Relaxed surfaces of Ni2ZnB (C2/m)

Miller indices refer to the conventional cell with roughly a = 9.6 Å, b = 2.9 Å, c = 6.0 Å, beta = 93.0°. A slab's termination, or an adsorbate's site, needn't be the most stable one. Unless it was free, the lattice is the bulk crystal's, which may come from another functional.

A (310) slab with Ni2Zn6 beyond the crystal's formula (8 B, 18 Ni and 14 Zn atoms), relaxed in r2SCAN:
40
Lattice="5.9378 0 0 0.236 6.3337 0 0 0 27.0246" pbc="T T F"
Zn 0.263 0.244 7.751
Zn 4.094 3.008 8.811
Ni 4.266 0.536 9.18
Zn 6.012 4.592 9.179
Zn 0.36 1.994 9.525
Ni 2.023 6.108 9.608
B 2.615 1.596 9.704
Ni 2.109 3.518 10.036
Ni 4.07 4.761 10.695
B 3.226 0.296 10.911
Zn 5.7 0.089 11.196
Ni 4.146 2.191 11.22
Ni 1.782 1.614 11.687
Zn 0.227 3.776 11.689
B 2.721 3.496 11.891
Ni 2.106 5.377 12.046
Ni 3.83 0.267 12.842
B 3.218 2.156 13.08
Zn 5.686 1.895 13.292
Ni 4.16 4.045 13.251
Zn 0.252 5.628 13.733
Ni 1.778 3.478 13.774
B 2.72 5.367 13.945
Ni 1.872 0.922 14.182
Ni 3.832 2.146 14.978
B 3.216 4.027 15.134
Zn 5.711 3.747 15.335
Ni 4.156 5.909 15.338
Zn 5.939 1.101 15.829
Ni 1.792 5.332 15.804
B 2.476 0.893 16.114
Ni 1.868 2.762 16.33
Ni 3.829 4.005 16.989
B 3.323 5.927 17.321
Ni 3.914 1.415 17.416
Zn 5.577 5.529 17.499
Ni 1.435 0.653 17.845
Zn 5.863 2.931 17.845
Zn 1.844 4.515 18.214
Zn 5.438 0.945 19.274

A (310) slab with Zn6 beyond the crystal's formula (10 B, 20 Ni and 16 Zn atoms), relaxed in r2SCAN:
46
Lattice="5.9378 0 0 0.236 6.3337 0 0 0 30.3159" pbc="T T F"
Zn 5.933 2.654 8.847
Zn 2.068 4.071 9.216
Zn 2.302 1.52 9.253
Ni 4.077 2.909 10.352
B 3.597 4.815 10.557
Zn 5.908 4.68 10.661
Ni 4.188 0.374 10.848
Ni 2.048 6.067 11.023
Zn 0.258 1.898 11.254
B 2.679 1.645 11.42
Ni 2.11 3.563 11.662
Ni 4.099 4.747 12.45
B 3.141 0.292 12.574
Zn 5.705 0.04 12.832
Ni 4.146 2.178 12.837
Ni 1.77 1.622 13.341
Zn 0.247 3.74 13.285
B 2.721 3.494 13.546
Ni 2.086 5.384 13.673
Ni 3.82 0.262 14.478
B 3.235 2.157 14.73
Zn 5.68 1.893 14.936
Ni 4.172 4.033 14.919
Ni 1.766 3.491 15.396
Zn 0.258 5.631 15.38
B 2.703 5.366 15.586
Ni 1.882 0.927 15.838
Ni 3.852 2.139 16.643
B 3.217 4.029 16.77
Zn 5.691 3.783 17.031
Ni 4.168 5.901 16.975
Zn 5.935 1.149 17.484
Ni 1.792 5.345 17.479
B 2.561 0.897 17.742
Ni 1.839 2.776 17.865
Ni 3.828 3.96 18.654
B 3.259 5.878 18.896
Zn 5.68 5.625 19.062
Ni 3.89 1.456 19.293
Ni 1.514 0.816 19.468
Zn 5.968 2.843 19.655
B 2.341 2.708 19.759
Ni 1.861 4.615 19.964
Zn 3.87 3.452 21.1
Zn 3.636 6.003 21.063
Zn 5.942 4.869 21.469

A (310) slab with Zn10 beyond the crystal's formula (20 B, 40 Ni and 30 Zn atoms), relaxed in r2SCAN:
90
Lattice="8.5221 0 0 -0.5765 8.826 0 0 0 30.3159" pbc="T T F"
Zn 1.329 8.58 8.698
Zn 6.113 2.391 8.864
Zn 7.432 8.699 8.962
Zn 4.949 8.783 9.103
Zn 3.632 1.718 9.312
Ni 7.354 3.79 10.436
Ni 2.858 8.235 10.405
B 0.647 3.073 10.585
B 4.556 7.284 10.597
Ni 1.403 1.1 10.739
Zn 2.834 5.721 10.716
Zn 7.393 1.371 10.895
Ni 5.385 5.444 10.894
Zn 0.608 7.281 11.008
Ni 6.511 7.626 11.109
Zn 5.161 2.95 11.183
Ni 2.583 3.215 11.198
B 7.357 5.705 11.277
B 3.368 1.292 11.446
Ni 0.653 4.877 11.557
Ni 5.201 0.462 11.676
Ni 0.246 2.631 12.474
Ni 4.209 7.009 12.511
B 2.057 1.818 12.597
B 6.071 6.256 12.589
Zn 0.242 0.098 12.786
Ni 6.803 4.29 12.837
Ni 2.24 8.669 12.815
Zn 4.167 4.523 12.858
Zn 6.602 1.717 13.337
Ni 3.993 1.988 13.335
Zn 2.029 6.121 13.258
Ni 7.984 6.419 13.268
B 0.235 4.494 13.496
B 4.764 0.025 13.553
Ni 2.042 3.665 13.723
Ni 6.04 8.074 13.714
Ni 1.611 1.374 14.489
Ni 5.581 5.797 14.495
B 3.416 0.556 14.71
B 7.412 5.003 14.701
Ni 8.163 3.053 14.918
Zn 5.544 3.327 14.939
Ni 3.592 7.421 14.938
Zn 1 7.729 14.913
Zn 7.992 0.466 15.377
Ni 5.374 0.74 15.398
Zn 3.438 4.89 15.402
Ni 0.846 5.197 15.377
B 1.599 3.236 15.605
B 5.549 7.616 15.614
Ni 3.404 2.419 15.827
Ni 7.379 6.822 15.821
Ni 2.973 0.127 16.593
Ni 6.92 4.545 16.601
B 0.25 3.767 16.762
B 4.203 8.125 16.82
Ni 1.022 1.804 16.981
Zn 6.935 2.076 16.979
Ni 4.976 6.2 17.048
Zn 2.409 6.498 17.058
Zn 4.773 3.695 17.529
Ni 2.198 3.949 17.501
Zn 0.271 8.096 17.457
Ni 6.158 8.329 17.479
B 2.958 1.975 17.719
B 6.89 6.363 17.727
Ni 4.769 1.162 17.842
Ni 0.229 5.61 17.805
Ni -0.186 3.331 18.64
Ni 3.785 7.742 18.759
B 1.647 2.501 18.87
B 5.603 6.913 19.039
Ni 2.432 0.578 19.118
Zn 8.375 0.843 19.133
Ni 6.45 4.992 19.207
Zn 3.83 5.338 19.308
Zn 6.144 2.422 19.421
Ni 7.575 7.175 19.422
Ni 3.612 2.692 19.577
Zn 1.604 6.897 19.6
B 4.367 0.72 19.731
B -0.118 5.335 19.719
Ni 6.183 0.002 19.88
Ni 1.581 4.384 19.911
Zn 1.382 2.075 21.003
Zn 8.012 3.836 21.213
Zn 5.528 3.92 21.354
Zn 7.424 1.402 21.452
Zn 3.11 4.038 21.618

A (310) slab (10 B, 20 Ni and 10 Zn atoms), relaxed in r2SCAN:
40
Lattice="5.9378 0 0 0.236 6.3337 0 0 0 23.6842" pbc="T T F"
B 3.468 1.076 7.303
Ni 4.39 5.565 7.266
Zn 0.045 0.924 7.418
Ni 4.431 2.937 7.54
Zn 0.604 4.457 7.677
Ni 2.087 2.365 7.947
B 2.953 4.248 7.999
Ni 2.321 6.168 8.271
Ni 4.08 0.996 9.169
B 3.45 2.916 9.302
Zn 5.964 2.695 9.503
Ni 4.392 4.766 9.546
Zn 0.252 0.002 9.975
Ni 2.008 4.225 9.963
B 2.922 6.086 10.192
Ni 2.084 1.65 10.416
Ni 4.082 2.845 11.189
B 3.44 4.739 11.383
Ni 4.166 0.268 11.61
Zn 5.936 4.483 11.615
Zn 0.237 1.851 12.07
Ni 2.008 6.065 12.074
B 2.734 1.595 12.301
Ni 2.092 3.489 12.495
Ni 4.089 4.683 13.268
B 3.252 0.248 13.492
Ni 4.166 2.109 13.721
Zn 5.922 6.332 13.709
Ni 1.782 1.568 14.138
Zn 0.209 3.639 14.182
B 2.724 3.417 14.383
Ni 2.094 5.338 14.515
Ni 3.853 0.166 15.413
B 3.221 2.086 15.686
Ni 4.087 3.969 15.738
Zn 5.57 1.876 16.007
Ni 1.743 3.397 16.144
Zn 6.129 5.41 16.266
Ni 1.783 0.769 16.418
B 2.706 5.258 16.381

A (310) slab with Zn2 beyond the crystal's formula (20 B, 40 Ni and 22 Zn atoms), relaxed in r2SCAN:
82
Lattice="8.5221 0 0 -0.5765 8.826 0 0 0 26.1186" pbc="T T F"
Zn 7.216 0.85 7.344
Ni 2.008 0.62 8.405
B 7.787 4.288 8.506
Ni 5.967 5.054 8.474
B 3.244 8.704 8.499
Zn 5.938 2.618 8.636
Zn 1.486 6.914 8.623
Ni 0.011 2.341 8.695
Ni 3.997 6.739 8.744
Zn 3.703 4.154 8.851
Ni 5.719 0.039 9.108
Zn 7.874 8.473 9.119
B 1.978 2.54 9.195
Ni 1.17 4.442 9.164
B 5.964 6.951 9.23
Ni 3.814 1.726 9.482
Ni 7.82 6.111 9.516
Ni 7.341 3.864 10.375
Ni 2.787 8.291 10.368
B 0.657 3.044 10.508
B 4.637 7.473 10.506
Ni 1.41 1.121 10.742
Zn 7.338 1.366 10.73
Zn 2.803 5.745 10.708
Ni 5.391 5.537 10.774
Zn 5.182 2.974 11.178
Ni 2.595 3.248 11.181
Zn 0.67 7.359 11.232
Ni 6.579 7.676 11.179
B 3.372 1.324 11.403
B 7.345 5.728 11.428
Ni 5.192 0.508 11.608
Ni 0.639 4.909 11.628
Ni 0.208 2.632 12.411
Ni 4.177 7.053 12.398
B 2.034 1.832 12.597
B 6.003 6.249 12.611
Zn 0.183 0.164 12.836
Ni 6.755 4.282 12.841
Zn 4.154 4.577 12.832
Ni 2.216 8.707 12.825
Zn 6.587 1.732 13.287
Ni 3.986 2.028 13.278
Zn 2.036 6.145 13.283
Ni 7.949 6.428 13.293
B 4.738 0.06 13.508
B 0.185 4.477 13.521
Ni 2.011 3.677 13.707
Ni 5.988 8.082 13.72
Ni 1.58 1.4 14.49
Ni 5.549 5.801 14.51
B 3.396 0.582 14.691
B 7.369 4.985 14.716
Ni 8.146 3.061 14.937
Zn 5.559 3.336 14.941
Ni 3.586 7.46 14.939
Zn 0.973 7.777 14.887
Ni 5.35 0.773 15.345
Zn 7.938 0.564 15.411
Zn 3.403 4.944 15.389
Ni 0.809 5.188 15.377
B 1.562 3.266 15.61
B 5.527 7.663 15.612
Ni 3.4 2.446 15.743
Ni 7.378 6.845 15.75
Ni 2.921 0.198 16.602
Ni 6.927 4.583 16.637
B 0.241 3.77 16.924
B 4.201 8.184 16.888
Ni 1.05 1.867 16.955
Ni 5.022 6.27 17.01
Zn 2.29 6.662 17
Zn 7.038 2.155 17.267
Ni 2.208 3.968 17.424
Ni 6.167 8.397 17.375
Zn 4.804 3.691 17.483
Zn 0.157 8.221 17.496
Ni 4.774 1.256 17.644
B 2.954 2.021 17.612
B 6.921 6.432 17.62
Ni 0.211 5.689 17.713
Zn 3.525 5.46 18.775

A (310) slab with Ni10Zn14 beyond the crystal's formula (16 B, 42 Ni and 30 Zn atoms), relaxed in r2SCAN:
88
Lattice="8.5221 0 0 -0.5765 8.826 0 0 0 29.1232" pbc="T T F"
Zn -0.519 8.42 7.853
Zn 3.617 1.588 8.354
Zn 2.909 8.027 8.892
Zn 7.447 1.376 9.212
Zn 2.878 5.518 9.154
Ni 1.51 0.835 9.291
Zn 5.298 2.887 9.647
Zn 0.669 7.118 9.623
Ni 6.623 7.647 9.74
Ni 2.653 3.195 9.767
Ni 5.292 0.466 9.927
Ni 0.745 4.757 10.036
Ni 4.256 7.023 10.691
Ni 0.274 2.543 10.812
B 6.022 6.167 10.901
B 2.065 1.772 10.99
Ni 6.768 4.211 11.222
Zn 4.246 4.547 11.155
Ni 2.237 8.658 11.241
Zn 0.246 0.044 11.278
Ni 7.905 6.357 11.606
Zn 6.636 1.703 11.688
Ni 3.987 2.009 11.697
Zn 2.093 6.083 11.666
B 4.758 0.09 11.792
B 0.175 4.433 11.838
Ni 2.022 3.637 12.133
Ni 5.977 8.071 12.076
Ni 5.576 5.784 12.831
Ni 1.618 1.354 12.921
B 3.451 0.584 13.046
B 7.399 4.974 13.057
Ni 3.617 7.452 13.197
Ni 8.186 3.023 13.286
Zn 5.571 3.319 13.311
Zn 1.013 7.68 13.284
Ni 5.377 0.759 13.734
Zn 7.987 0.454 13.761
Zn 3.441 4.872 13.753
Ni 0.816 5.17 13.762
B 1.616 3.235 14.019
B 5.557 7.619 13.953
Ni 3.428 2.415 14.198
Ni 7.371 6.81 14.151
Ni 2.984 0.12 14.925
Ni 6.987 4.55 14.972
B 4.22 8.126 15.104
B 0.279 3.742 15.171
Ni 1.035 1.775 15.389
Zn 6.947 2.08 15.362
Ni 5.02 6.19 15.361
Zn 2.395 6.488 15.37
Zn 4.823 3.68 15.839
Zn 0.265 8.041 15.812
Ni 6.172 8.337 15.838
Ni 2.219 3.908 15.926
B 2.961 1.95 16.077
B 6.959 6.386 16.066
Ni 4.794 1.181 16.202
Ni 0.26 5.576 16.293
Ni -0.141 3.289 17.047
Ni 3.814 7.723 16.99
B 1.655 2.445 17.331
B 5.661 6.927 17.285
Ni 2.426 0.525 17.426
Zn 8.299 0.831 17.435
Ni 6.453 5.003 17.517
Zn 3.743 5.277 17.458
Zn 6.167 2.49 17.846
Ni 3.599 2.702 17.882
Ni 7.59 7.149 17.901
Zn 1.59 6.813 17.968
B 4.347 0.762 18.133
B -0.186 5.193 18.222
Ni 5.562 8.818 18.311
Ni 1.58 4.337 18.432
Ni 5.091 6.604 19.087
Ni 1.121 2.068 19.196
Ni 7.735 3.713 19.383
Ni 3.183 8.166 19.356
Zn 5.166 4.242 19.501
Zn 0.538 8.474 19.477
Ni 4.903 1.7 19.833
Zn 7.488 1.158 19.911
Zn 2.958 5.842 19.969
Zn 2.926 3.334 20.231
Zn 2.796 0.947 20.769
Zn 6.355 2.94 21.27

A (310) slab with Ni2Zn2 beyond the crystal's formula (22 B, 46 Ni and 24 Zn atoms), relaxed in r2SCAN:
92
Lattice="5.9378 0 0 0.472 12.6673 0 0 0 25.7828" pbc="T T F"
Ni 4.391 5.597 7.297
B 3.636 7.414 7.332
Zn 6.202 7.243 7.436
Zn 0.081 0.965 7.516
Ni 4.567 3.078 7.616
Ni 4.584 9.222 7.555
Zn 0.644 4.491 7.669
Zn 0.741 10.856 7.821
Ni 2.232 8.682 7.942
Ni 2.028 2.425 8.03
B 2.977 4.242 8.02
B 3.06 10.503 8.06
Ni 2.321 6.163 8.309
Ni 2.605 12.415 8.286
Ni 4.074 1.021 9.083
Ni 4.32 7.31 9.2
B 3.477 2.878 9.265
B 3.628 9.219 9.293
Ni 4.588 11.102 9.387
Zn 6.171 9.032 9.499
Zn 5.969 2.706 9.569
Ni 4.403 4.787 9.589
Zn 0.243 0.01 9.951
Ni 2.029 4.217 9.996
Zn 0.488 6.32 10.002
Ni 2.247 10.551 10.033
B 2.921 6.077 10.224
B 3.21 12.426 10.162
Ni 2.108 1.628 10.411
Ni 2.3 7.971 10.408
Ni 4.318 9.171 11.15
Ni 4.072 2.862 11.199
B 3.732 11.084 11.348
B 3.439 4.735 11.415
Ni 4.164 0.296 11.58
Ni 4.397 6.604 11.624
Zn 6.152 10.831 11.585
Zn 5.927 4.49 11.661
Zn 0.252 1.862 12.081
Ni 2.006 6.061 12.11
Zn 0.475 8.203 12.066
Ni 2.255 12.387 12.069
B 2.714 1.606 12.306
B 2.95 7.933 12.286
Ni 2.098 3.487 12.52
Ni 2.352 9.824 12.472
Ni 4.057 4.724 13.31
Ni 4.312 11.061 13.263
B 3.224 0.275 13.477
B 3.46 6.615 13.497
Zn 5.685 0.019 13.702
Ni 4.155 2.161 13.713
Zn 5.935 6.345 13.716
Ni 4.404 8.487 13.673
Zn 0.483 10.058 14.122
Ni 1.774 1.585 14.203
Zn 0.258 3.717 14.197
Ni 2.013 7.944 14.159
B 2.678 3.464 14.435
B 2.971 9.813 14.367
Ni 2.092 5.377 14.633
Ni 2.338 11.686 14.584
Ni 3.83 0.253 15.371
Ni 4.11 6.577 15.375
B 3.2 2.122 15.621
B 3.489 8.471 15.559
Zn 5.695 1.871 15.832
Ni 4.163 3.997 15.75
Zn 5.922 8.228 15.781
Ni 4.381 10.331 15.787
Ni 2.007 9.761 16.193
Zn 6.378 11.842 16.214
Zn 0.239 5.516 16.284
Ni 1.822 3.446 16.395
B 2.782 5.329 16.49
B 2.933 11.67 16.518
Ni 2.09 7.238 16.582
Ni 1.864 0.86 16.699
Ni 3.805 2.133 17.496
Ni 4.089 8.385 17.474
B 3.35 4.045 17.723
Ni 4.178 5.866 17.841
B 3.433 10.306 17.763
Ni 4.382 12.123 17.752
Zn 5.668 3.693 17.962
Zn 5.765 10.057 18.114
Ni 1.825 5.326 18.228
Ni 1.843 11.47 18.166
Zn 5.857 0.916 18.267
Zn 6.145 7.305 18.347
B 2.774 7.134 18.451
Ni 2.018 8.951 18.486

A (310) slab with Ni2Zn2 beyond the crystal's formula (22 B, 46 Ni and 24 Zn atoms), relaxed in r2SCAN:
92
Lattice="6.3381 0 0 -0.4422 11.8674 0 0 0 25.7828" pbc="T T F"
Ni 5.507 1.771 7.269
B 0.989 2.545 7.332
Zn 0.414 11.819 7.435
Ni 2.856 1.61 7.548
Zn 0.786 5.944 7.521
Ni 2.784 7.496 7.622
Zn 4.008 11.446 7.666
Zn 4.336 5.56 7.841
Ni 2.262 3.954 7.946
B 4.147 3.127 8.002
Ni 1.961 9.971 8.022
B 3.797 9.179 8.086
Ni 6.042 3.849 8.291
Ni 5.692 9.721 8.28
Ni 0.714 7.855 9.079
Ni 0.909 1.87 9.176
B 2.811 2.598 9.298
B 2.528 8.544 9.268
Ni 4.511 7.696 9.446
Zn 2.68 0.083 9.527
Ni 4.7 1.701 9.55
Zn 2.487 6.016 9.556
Ni 4.083 4.062 9.99
Zn -0.195 5.711 9.972
Ni 3.822 10.011 10.034
Zn 5.887 11.586 9.974
B 5.969 3.224 10.208
B 5.743 9.147 10.165
Ni 1.497 3.909 10.407
Ni 1.253 9.828 10.42
Ni 2.774 1.964 11.182
Ni 2.567 7.897 11.176
B 4.65 2.651 11.397
B 4.427 8.575 11.366
Zn 4.488 0.181 11.63
Ni 0.227 1.79 11.628
Zn 4.278 6.117 11.616
Ni -0.011 7.719 11.564
Ni 5.909 4.161 12.088
Zn 1.655 5.753 12.08
Ni 5.678 10.069 12.091
Zn 1.424 11.691 12.069
B 1.485 3.299 12.304
B 1.257 9.198 12.294
Ni 3.35 3.958 12.502
Ni 3.116 9.892 12.491
Ni 4.66 2.045 13.292
Ni 4.425 7.979 13.281
B 0.18 2.74 13.489
B -0.048 8.638 13.479
Zn 0.013 0.246 13.714
Ni 2.097 1.868 13.692
Zn -0.218 6.185 13.703
Ni 1.866 7.776 13.695
Ni 1.448 4.219 14.218
Zn 3.498 5.82 14.167
Ni 1.211 10.147 14.154
Zn 3.287 11.757 14.152
B 3.348 3.362 14.416
B 3.125 9.286 14.385
Ni 5.208 4.04 14.606
Ni 5.001 9.973 14.601
Ni 0.184 2.11 15.362
Ni -0.06 8.029 15.376
B 2.032 2.791 15.617
B 1.807 8.713 15.575
Ni 3.953 1.926 15.748
Zn 1.889 0.351 15.809
Zn 1.632 6.226 15.811
Ni 3.693 7.876 15.793
Zn 5.288 5.921 16.227
Ni 3.075 10.236 16.233
Ni 3.264 4.241 16.337
Zn 5.095 11.855 16.256
B 5.247 3.394 16.515
B 4.964 9.34 16.485
Ni 0.528 10.067 16.607
Ni 0.723 4.082 16.703
Ni 2.083 2.216 17.502
Ni 1.733 8.088 17.492
B 3.979 2.759 17.697
Ni 5.815 1.967 17.76
Ni 5.513 7.983 17.837
B 3.628 8.81 17.781
Zn 3.439 6.377 17.941
Zn 3.767 0.492 18.116
Ni 4.992 4.441 18.16
Ni 4.92 10.327 18.234
Zn 1.023 0.119 18.348
Zn 0.651 5.994 18.261
B 0.448 9.392 18.451
Ni 2.269 10.167 18.514

A (310) slab with BZn beyond the crystal's formula (20 B, 38 Ni and 20 Zn atoms), relaxed in r2SCAN:
78
Lattice="8.5221 0 0 -0.5765 8.826 0 0 0 23.6842" pbc="T T F"
B 6.438 5.591 7.324
Ni 4.6 6.258 7.297
B 2.617 1.032 7.438
Zn 4.537 3.758 7.431
Zn 0.145 8.206 7.507
Ni 7.12 3.651 7.557
Ni 2.644 7.97 7.571
Zn 2.332 5.362 7.667
Zn 6.994 1.025 7.845
Ni 4.454 1.302 7.949
Ni -0.212 5.753 7.954
B 4.607 8.198 8.016
B 0.577 3.916 8.05
Ni 2.296 2.87 8.186
Ni 6.452 7.426 8.271
Ni 1.98 0.675 9.22
Ni 5.911 5.161 9.185
B 7.782 4.358 9.301
B 3.283 8.758 9.308
Ni 0.049 2.402 9.392
Zn 5.962 2.634 9.518
Zn 1.43 6.972 9.536
Ni 3.981 6.791 9.559
Ni 5.768 0.093 9.991
Zn 3.762 4.212 9.953
Ni 1.216 4.503 9.993
Zn 7.773 8.633 9.992
B 1.969 2.549 10.16
B 5.952 6.996 10.202
Ni 3.812 1.766 10.406
Ni 7.765 6.176 10.432
Ni 7.339 3.893 11.175
Ni 2.775 8.304 11.191
B 0.623 3.06 11.347
B 4.614 7.506 11.399
Ni 1.375 1.12 11.606
Zn 7.31 1.432 11.597
Ni 5.376 5.564 11.643
Zn 2.766 5.811 11.632
Ni 2.57 3.262 12.041
Zn 5.18 3.015 12.052
Zn 0.635 7.394 12.087
Ni 6.571 7.706 12.078
B 3.332 1.32 12.285
B 7.322 5.766 12.337
Ni 5.171 0.522 12.493
Ni 0.607 4.933 12.509
Ni 0.18 2.65 13.253
Ni 4.133 7.06 13.278
B 1.994 1.83 13.482
B 5.977 6.277 13.525
Zn 0.172 0.193 13.692
Ni 6.73 4.323 13.691
Zn 4.183 4.614 13.731
Ni 2.177 8.733 13.693
Zn 6.516 1.854 14.148
Ni 3.965 2.035 14.125
Zn 1.983 6.192 14.166
Ni 7.896 6.424 14.292
B 4.662 0.068 14.376
B 0.163 4.468 14.384
Ni 2.035 3.665 14.499
Ni 5.966 8.151 14.465
Ni 1.493 1.4 15.413
Ni 5.649 5.956 15.498
B 7.368 4.91 15.634
B 3.339 0.628 15.668
Ni 8.158 3.074 15.73
Ni 3.491 7.524 15.735
Zn 0.952 7.801 15.839
Zn 5.614 3.464 16.017
Ni 5.302 0.856 16.113
Ni 0.825 5.175 16.128
Zn 7.8 0.62 16.177
B 5.328 7.794 16.246
Zn 3.409 5.068 16.253
Ni 3.346 2.568 16.387
B 1.508 3.235 16.361

A (310) slab with Ni4Zn2 beyond the crystal's formula (18 B, 40 Ni and 20 Zn atoms), relaxed in r2SCAN:
78
Lattice="5.9378 0 0 0.472 12.6673 0 0 0 23.6842" pbc="T T F"
Ni 4.425 5.626 7.281
B 3.708 7.457 7.325
Ni 4.606 11.86 7.323
Zn 5.965 0.931 7.447
Zn 0.302 7.298 7.431
Ni 4.559 3.095 7.575
Ni 4.655 9.297 7.566
Zn 0.657 4.518 7.652
Zn 0.826 10.811 7.684
Ni 2.016 2.423 7.99
B 2.978 4.261 7.988
Ni 2.313 8.73 7.959
B 3.166 10.606 8.018
Ni 2.348 6.199 8.277
Ni 2.511 12.498 8.351
Ni 4.05 1.003 9.042
B 3.47 2.88 9.22
Ni 4.34 7.359 9.19
B 3.673 9.261 9.328
Zn 5.973 2.699 9.516
Zn 6.205 9.045 9.523
Ni 4.405 4.795 9.551
Ni 4.627 11.102 9.582
Ni 2.035 4.227 9.945
Zn 0.207 0.016 9.994
Zn 0.503 6.336 9.973
Ni 2.238 10.553 10.007
B 2.929 6.093 10.193
B 3.16 12.414 10.207
Ni 2.097 1.63 10.396
Ni 2.325 7.988 10.426
Ni 4.076 2.849 11.15
Ni 4.32 9.175 11.214
B 3.436 4.739 11.374
B 3.674 11.069 11.405
Ni 4.157 0.277 11.57
Zn 5.939 4.488 11.61
Ni 4.401 6.596 11.609
Zn 6.175 10.817 11.632
Zn 0.235 1.85 12.052
Ni 2.009 6.072 12.075
Zn 0.471 8.18 12.074
Ni 2.253 12.391 12.114
B 2.736 1.598 12.279
B 2.974 7.929 12.31
Ni 2.09 3.492 12.47
Ni 2.334 9.818 12.534
Ni 4.085 4.679 13.258
Ni 4.313 11.037 13.289
B 3.25 0.253 13.477
B 3.481 6.574 13.491
Ni 4.172 2.114 13.677
Zn 5.907 6.331 13.711
Ni 4.375 8.44 13.739
Zn 6.202 12.651 13.691
Ni 1.783 1.566 14.102
Ni 2.005 7.873 14.134
Zn 0.205 3.622 14.161
Zn 0.437 9.969 14.168
B 2.737 3.406 14.356
Ni 2.07 5.308 14.494
B 2.94 9.788 14.464
Ni 2.36 11.665 14.642
Ni 3.898 0.17 15.333
Ni 4.062 6.468 15.407
B 3.244 2.061 15.666
Ni 4.097 3.938 15.725
B 3.432 8.406 15.696
Ni 4.394 10.245 15.694
Zn 5.584 1.856 16
Zn 5.753 8.15 16.032
Ni 1.755 3.371 16.118
Ni 1.851 9.572 16.109
Zn 0.444 11.736 16.237
Zn 6.108 5.369 16.253
Ni 1.804 0.808 16.361
B 2.702 5.211 16.359
Ni 1.985 7.042 16.403
